Crystal record: Ba4YBiO8 (Cmmm)

This crystal was built from Ba4YSbO8 (Cmmm; itself a constructed crystal) by replacing Sb by Bi.

The geometry is from HSE06 (VASP, 520 eV cutoff) under symmetry constraints. Single-point runs followed with mBJ (VASP). Values from r2SCAN (VASP) and the machine-learned potential SevenNet-0 follow a separate relaxation.

Computing times, on virtual CPUs of a shared Intel Xeon server
Method | k-points | One run
HSE06 (VASP) | 3×3×3 | 16 min on 16 CPUs
r2SCAN (VASP) | 5×5×4 | 3.2 min on 6 CPUs
mBJ (VASP) | 5×5×4 | 8.5 min on 2 CPUs
MVS (VASP) | 5×5×4 | 6.9 min on 2 CPUs
DD-r2SCANH (VASP) | 3×3×3 | 11 min on 16 CPUs
SevenNet-0 | n/a | under 1 s on 1 CPU
One run is the wall time to compute the 14-atom cell from scratch, at fixed geometry with those k-points, plus any analysis of its bands, orbitals and charges, which differs between methods. One run of DD-r2SCANH (VASP) leaves out the run for its permittivity. Semilocal runs correct the energies, forces and stresses of HSE06 (VASP) for a coarse k-mesh, and a single run's time leaves them out.

Spin-orbit coupling is left out of the properties listed below, though the crystal holds Bi. The HSE06 k-mesh is coarse, which can put its gap about 0.05 eV off.

Method | Band gap (eV) | Formation energy (eV/atom) | Volume per atom (Å³) | Harmonic-mean electron mass (m_e)
HSE06 | 3.35 | −2.565 | 17.61 | n/a
r2SCAN | 2.11 | −2.755 | 17.80 | 0.567
SevenNet-0 | n/a | −2.504 | 18.58 | n/a
mBJ | 2.81 | n/a | n/a | n/a

In HSE06 the conduction edge is mainly O p and Bi s.

At 0 K, PBEsol in the program VASP finds a vibration that is very soft or unstable.

data_Ba4YBiO8
_symmetry_space_group_name_H-M 'Cmmm'
_symmetry_Int_Tables_number 65
_cell_length_a 6.042
_cell_length_b 13.457
_cell_length_c 6.064
_cell_angle_alpha 90
_cell_angle_beta 90
_cell_angle_gamma 90
loop_
_atom_site_label
_atom_site_fract_x
_atom_site_fract_y
_atom_site_fract_z
O1 0 0.1668 0
O2 0 0.3425 0.5
O3 0.255 0 0.2612
Y1 0 0 0
Bi1 0 0.5 0.5
Ba1 0 0.3514 0
Ba2 0 0.1471 0.5

Y has 6 O at 2.21 to 2.24 Å; Bi has 6 O at 2.07 to 2.12 Å.